Relaxed surfaces of HoNi4Al (Cmmm)

Miller indices refer to the conventional cell with roughly a = 4.9 Å, b = 8.3 Å, c = 4.0 Å. A slab's termination, or an adsorbate's site, needn't be the most stable one. Unless it was free, the lattice is the bulk crystal's, which may come from another functional.

A (110) slab (4 Al, 4 Ho and 16 Ni atoms), relaxed in r2SCAN with the first 12 atoms held:
24
Lattice="3.9784 0 0 0 4.8438 0 0 0 30.9448" pbc="T T F"
Ni 0 2.371 11.923
Ni 1.989 1.159 12.642
Al 1.989 3.581 12.642
Ni 0 4.79 13.36
Ho 0 2.318 14.768
Ni 1.989 4.74 14.768
Ni 0 4.689 16.177
Al 1.989 1.055 16.895
Ni 1.989 3.477 16.895
Ni 0 2.264 17.613
Ni 1.989 2.214 19.021
Ho 0 4.636 19.021
Ni 0 4.817 7.942
Al 1.989 1.339 8.242
Ni 1.989 3.789 8.593
Ni 0 2.478 8.994
Ho 0 0.027 10.518
Ni 1.989 2.41 10.512
Ni 0 2.165 20.444
Al 1.989 3.366 21.127
Ni 1.989 0.963 21.212
Ni 0 4.567 21.888
Ho 0 2.106 23.174
Ni 1.989 4.414 23.212

A (010) slab (4 Al, 4 Ho and 16 Ni atoms), relaxed in r2SCAN with the first 9 atoms held:
24
Lattice="3.9784 0 0 0 4.9468 0 0 0 30.5921" pbc="T T F"
Ni 1.989 1.237 12.51
Ni 1.989 3.71 12.51
Ni 0 0 13.186
Al 1.989 0 14.593
Ho 0 2.473 14.593
Ni 0 0 15.999
Ni 1.989 1.237 16.675
Ni 1.989 3.71 16.675
Ni 0 2.473 17.351
Ni 0 0 7.934
Ni 1.989 1.191 8.461
Ni 1.989 3.756 8.461
Ni 0 2.473 8.739
Ho 0 0 10.439
Al 1.989 2.473 10.407
Ni 0 2.473 11.856
Al 1.989 2.473 18.748
Ho 0 0 18.755
Ni 0 2.473 20.126
Ni 1.989 1.252 20.869
Ni 1.989 3.695 20.869
Ni 0 0 21.561
Ho 0 2.473 22.719
Al 1.989 0 22.934

A (100) slab (10 Al, 10 Ho and 40 Ni atoms), relaxed in r2SCAN:
60
Lattice="7.9569 0 0 0 8.3294 0 0 0 27.707" pbc="T T F"
Ni 5.968 1.76 7.941
Ni 5.968 6.569 7.941
Al 5.968 4.165 8.67
Al 1.989 4.165 8.8
Ho 4.049 0 8.963
Ho 7.887 0 8.963
Ni 4.004 2.818 9.029
Ni 7.931 2.818 9.029
Ni 4.004 5.512 9.029
Ni 7.931 5.512 9.029
Ni 1.989 2.077 10.091
Ni 1.989 6.252 10.091
Ni 5.968 2.074 10.194
Ni 5.968 6.255 10.194
Al 1.989 0 11.345
Al 5.968 0 11.429
Ni 0.009 1.398 11.361
Ni 3.97 1.398 11.361
Ho 3.992 4.165 11.381
Ho 7.944 4.165 11.381
Ni 0.009 6.931 11.361
Ni 3.97 6.931 11.361
Ni 1.989 2.09 12.593
Ni 5.968 2.083 12.636
Ni 1.989 6.24 12.593
Ni 5.968 6.247 12.636
Al 1.989 4.165 13.836
Ho 0 0 13.854
Ho 3.978 0 13.854
Ni 0 2.761 13.854
Ni 3.978 2.761 13.854
Al 5.968 4.165 13.871
Ni 0 5.568 13.854
Ni 3.978 5.568 13.854
Ni 1.989 2.083 15.071
Ni 5.968 2.09 15.114
Ni 1.989 6.247 15.071
Ni 5.968 6.24 15.114
Al 1.989 0 16.278
Ni 3.987 1.398 16.346
Ni 7.948 1.398 16.346
Ho 0.013 4.165 16.326
Ho 3.965 4.165 16.326
Ni 3.987 6.931 16.346
Ni 7.948 6.931 16.346
Al 5.968 0 16.362
Ni 1.989 2.074 17.513
Ni 1.989 6.255 17.513
Ni 5.968 2.077 17.616
Ni 5.968 6.252 17.616
Ho 0.07 0 18.744
Ho 3.908 0 18.744
Ni 0.026 2.818 18.678
Ni 3.953 2.818 18.678
Ni 0.026 5.512 18.678
Ni 3.953 5.512 18.678
Al 5.968 4.165 18.907
Al 1.989 4.165 19.037
Ni 1.989 1.76 19.766
Ni 1.989 6.569 19.766

A (131) slab (10 Al, 10 Ho and 40 Ni atoms), relaxed in r2SCAN:
60
Lattice="6.3481 0 0 -1.1318 12.4852 0 0 0 25.6814" pbc="T T F"
Ni 5.975 0.387 8.035
Al 0.734 2.359 8.644
Ni 1.866 0.165 8.712
Al 0.134 8.519 8.688
Ho 3.966 2.232 8.797
Ni 5.767 4.504 8.836
Ni 3.617 5.544 8.824
Ni 1.268 6.423 8.755
Ho 3.29 8.552 8.833
Ni 5.181 10.621 8.774
Ni 2.998 11.719 8.8
Ni 1.706 4.276 9.678
Ni 1.077 10.495 9.702
Ni 1.974 2.107 10.748
Ni 3.874 4.129 10.741
Ho 6.321 0.037 10.75
Ni -0.242 3.158 10.754
Al 2.59 6.246 10.788
Ho 5.77 6.272 10.827
Ni 1.376 8.348 10.79
Ni 5.484 9.325 10.754
Ni 3.276 10.364 10.77
Al 2.008 12.476 10.78
Ni 4.166 1.959 11.78
Ni 3.573 8.191 11.822
Ni 2.218 0.826 12.83
Ni 0.026 1.86 12.801
Ho 1.927 3.933 12.841
Al 5.101 3.933 12.841
Ni -0.566 8.094 12.844
Ho 1.361 10.176 12.841
Al 4.536 10.176 12.841
Ni 3.289 12.257 12.837
Ni 3.829 6.007 12.881
Ni 1.636 7.041 12.851
Ni -0.312 5.907 13.902
Ni -0.85 12.161 13.86
Al 1.264 1.62 14.893
Ho 4.433 1.594 14.854
Ni -0.02 3.737 14.941
Ni 4.097 4.709 14.928
Ni 1.881 5.759 14.934
Ho 3.882 7.829 14.931
Al 0.715 7.876 14.902
Ni -0.553 9.988 14.911
Ni 3.587 11.027 14.928
Ni 1.347 12.004 14.891
Ni 2.149 3.59 16.004
Ni 1.646 9.857 15.979
Ni 4.436 3.362 16.846
Ho -0.567 11.799 16.848
Ni 2.587 1.444 16.926
Ni 0.237 2.323 16.858
Ho -0.111 5.634 16.885
Ni -0.275 8.633 16.881
Ni 3.89 9.73 16.907
Al 3.121 5.507 17.038
Ni 1.989 7.701 16.97
Al 2.589 11.832 16.993
Ni 4.228 7.479 17.647

A (201) slab (10 Al, 10 Ho and 40 Ni atoms), relaxed in r2SCAN:
60
Lattice="6.2682 0 0 -1.468 12.4502 0 0 0 25.8428" pbc="T T F"
Al -1.287 12.296 7.708
Ni 2.082 0.713 8.798
Ni 0.021 1.928 8.845
Ho 1.689 4.135 8.797
Ni 3.717 6.05 8.849
Ni 1.34 6.946 8.84
Ho 0.916 10.256 8.762
Ni 4.345 10.283 8.785
Ni 5.068 4.115 8.857
Ni -0.773 8.01 8.858
Ni 2.916 12.208 8.855
Al 4.013 2.032 9.611
Al 3.241 8.244 9.65
Ni 1.839 2.133 10.737
Ni 2.909 10.389 10.732
Ho 0 0.007 10.829
Ni 3.112 0.03 10.832
Ni 5.89 3.137 10.848
Ni 3.651 4.148 10.785
Ni 2.387 6.225 10.839
Ni 1.095 8.326 10.781
Ni 5.146 9.344 10.823
Ho 5.525 6.227 10.858
Al 1.507 4.237 11.895
Al 0.766 10.461 11.861
Ni 1.912 0.186 12.912
Ni 0.609 2.245 12.921
Ho 3.743 2.245 12.921
Ni 5.574 4.304 12.93
Ni 3.377 5.358 12.937
Ni 1.186 6.419 12.93
Ni -0.125 8.47 12.921
Ho 3.009 8.47 12.921
Ni 4.832 10.521 12.912
Ni 2.641 11.582 12.906
Al 5.979 0.253 13.948
Al 5.252 6.479 13.981
Ni 1.597 1.353 14.995
Ho 1.218 4.483 15.013
Ni 4.374 4.459 15.011
Ni 0.872 7.596 15.02
Ho 0.493 10.713 14.985
Ni 3.631 10.715 15.004
Ni 3.835 0.342 15.058
Ni 5.647 2.357 15.106
Ni 3.109 6.551 15.111
Ni 4.923 8.614 15.061
Al 3.473 2.458 16.232
Al 2.777 8.696 16.193
Ni 2.418 0.375 16.986
Ho 5.797 0.355 17.046
Ni 1.197 2.562 16.997
Ni 5.404 3.777 17.044
Ni 3.102 4.732 16.987
Ni 0.523 8.93 16.985
Ni 4.678 9.994 17.003
Ni 2.301 10.89 16.994
Ni 1.673 6.657 17.057
Ho 5.102 6.684 17.081
Al 1.037 4.644 18.135

A (221) slab (12 Al, 12 Ho and 48 Ni atoms), relaxed in r2SCAN:
72
Lattice="9.3153 0 0 -2.4105 9.383 0 0 0 26.593" pbc="T T F"
Ho 0.158 0.078 7.919
Al 5.789 2.83 8.509
Ni 3.395 3.358 8.495
Al 4.548 7.513 8.527
Ni 2.137 8.085 8.498
Ni 6.272 0.48 8.726
Ni 1.167 2.593 8.662
Ni -0.181 7.645 8.7
Ni 5.022 5.196 8.774
Ni 8.038 2.051 8.998
Ni 6.828 6.808 8.969
Ho 3.431 0.887 9.579
Ho 2.263 5.603 9.56
Ni 6.866 4.353 10.058
Ni 5.637 9.018 10.137
Al -0.165 3.695 10.372
Ni 0.463 1.312 10.517
Ni 4.534 3.658 10.514
Ni -0.767 6.035 10.492
Ni 3.311 8.34 10.504
Al -1.379 8.345 10.559
Ni 2.174 3.045 10.771
Ni 0.978 7.701 10.786
Ho 6.786 1.765 11.403
Ho 5.571 6.426 11.398
Ni 0.92 5.163 12.02
Ni 2.115 0.478 12.094
Ni 7.898 4.521 12.321
Ni 3.842 2.174 12.357
Al 3.233 4.517 12.378
Ni 2.627 6.86 12.36
Al 2.04 9.208 12.367
Ni 6.666 9.228 12.362
Ni 5.567 3.869 12.684
Ni 4.356 8.557 12.675
Ho 0.853 2.642 13.275
Ho -0.299 7.287 13.318
Ni 5.513 1.373 13.918
Ni 4.302 6.06 13.909
Ni 3.204 0.702 14.231
Al 7.829 0.722 14.226
Ni 7.242 3.069 14.233
Al 6.636 5.413 14.215
Ni 6.027 7.756 14.236
Ni 1.971 5.409 14.272
Ni 0.85 0.068 14.499
Ni -0.366 4.767 14.573
Ho 4.298 3.503 15.195
Ho 3.084 8.164 15.19
Ni -0.424 2.229 15.807
Ni -1.62 6.885 15.822
Al 1.933 1.585 16.034
Ni 6.558 1.59 16.089
Ni 1.321 3.895 16.101
Ni 5.336 6.272 16.079
Ni 0.091 8.617 16.076
Al 0.719 6.234 16.221
Ni 4.232 0.912 16.456
Ni 3.003 5.576 16.535
Ho 7.607 4.327 17.033
Ho 6.438 9.042 17.014
Ni 3.041 3.121 17.624
Ni 1.831 7.879 17.595
Ni 4.847 4.734 17.819
Ni 6.008 0.067 17.867
Ni 0.735 2.284 17.893
Ni -0.613 7.336 17.931
Ni 7.732 1.845 18.095
Al 5.321 2.417 18.066
Ni 6.474 6.571 18.098
Al 4.08 7.1 18.084
Ho 2.807 0.469 18.674

A (041) slab (12 Al, 12 Ho and 48 Ni atoms), relaxed in r2SCAN:
72
Lattice="9.3153 0 0 2.627 9.5385 0 0 0 26.4095" pbc="T T F"
Ho 9.021 0.083 7.959
Ni 4.67 1.285 8.387
Ni 5.957 6.047 8.39
Al 2.368 1.923 8.595
Al 3.664 6.675 8.592
Ni 6.986 1.968 8.735
Ni 7.58 4.266 8.724
Ni 8.269 6.762 8.719
Ni 8.937 9.04 8.731
Ni 9.331 2.618 8.926
Ni 10.617 7.279 8.919
Ho 6.105 8.576 9.53
Ho 4.808 3.811 9.566
Ni 9.49 5.084 9.933
Ni 8.04 0.351 10.233
Ni 1.081 0.982 10.4
Ni 1.758 3.368 10.436
Ni 2.415 5.745 10.44
Ni 3.055 8.141 10.401
Al 5.727 0.985 10.489
Al 7.102 5.744 10.473
Ni 3.407 1.621 10.776
Ni 4.74 6.397 10.76
Ho 8.115 2.916 11.34
Ho 9.425 7.645 11.329
Ni 4.792 8.942 11.905
Ni 3.481 4.173 11.952
Ni 4.486 0.041 12.295
Al 9.18 0.044 12.306
Ni 5.138 2.433 12.306
Ni 5.801 4.819 12.292
Al 10.446 4.814 12.252
Ni 6.463 7.2 12.282
Ni 6.816 0.684 12.631
Ni 8.125 5.462 12.638
Ho 2.198 1.97 13.212
Ho 3.501 6.722 13.198
Ni 6.89 3.23 13.771
Ni 8.199 8.008 13.778
Ni 8.552 1.492 14.127
Ni 9.214 3.873 14.117
Ni 9.876 6.259 14.104
Al 5.835 8.649 14.104
Ni 10.529 8.651 14.115
Al 4.569 3.878 14.157
Ni 2.219 4.52 14.458
Ni 3.535 9.289 14.504
Ho 5.59 1.047 15.081
Ho 6.9 5.776 15.07
Ni 0.96 2.295 15.65
Ni 2.293 7.071 15.633
Al 7.913 2.948 15.937
Al 9.288 7.708 15.921
Ni 2.645 0.551 16.008
Ni 3.285 2.947 15.97
Ni 3.941 5.324 15.974
Ni 4.618 7.71 16.01
Ni 6.974 8.341 16.176
Ni 5.525 3.608 16.476
Ho 10.207 4.881 16.843
Ho 8.91 0.116 16.88
Ni 4.398 1.414 17.49
Ni 5.684 6.074 17.484
Ni 6.745 1.93 17.691
Ni 7.435 4.427 17.686
Ni 8.029 6.725 17.675
Ni 8.704 9.191 17.679
Al 2.036 2.017 17.818
Al 3.332 6.769 17.815
Ni 9.057 2.645 18.02
Ni 10.345 7.407 18.022
Ho 5.994 8.61 18.45
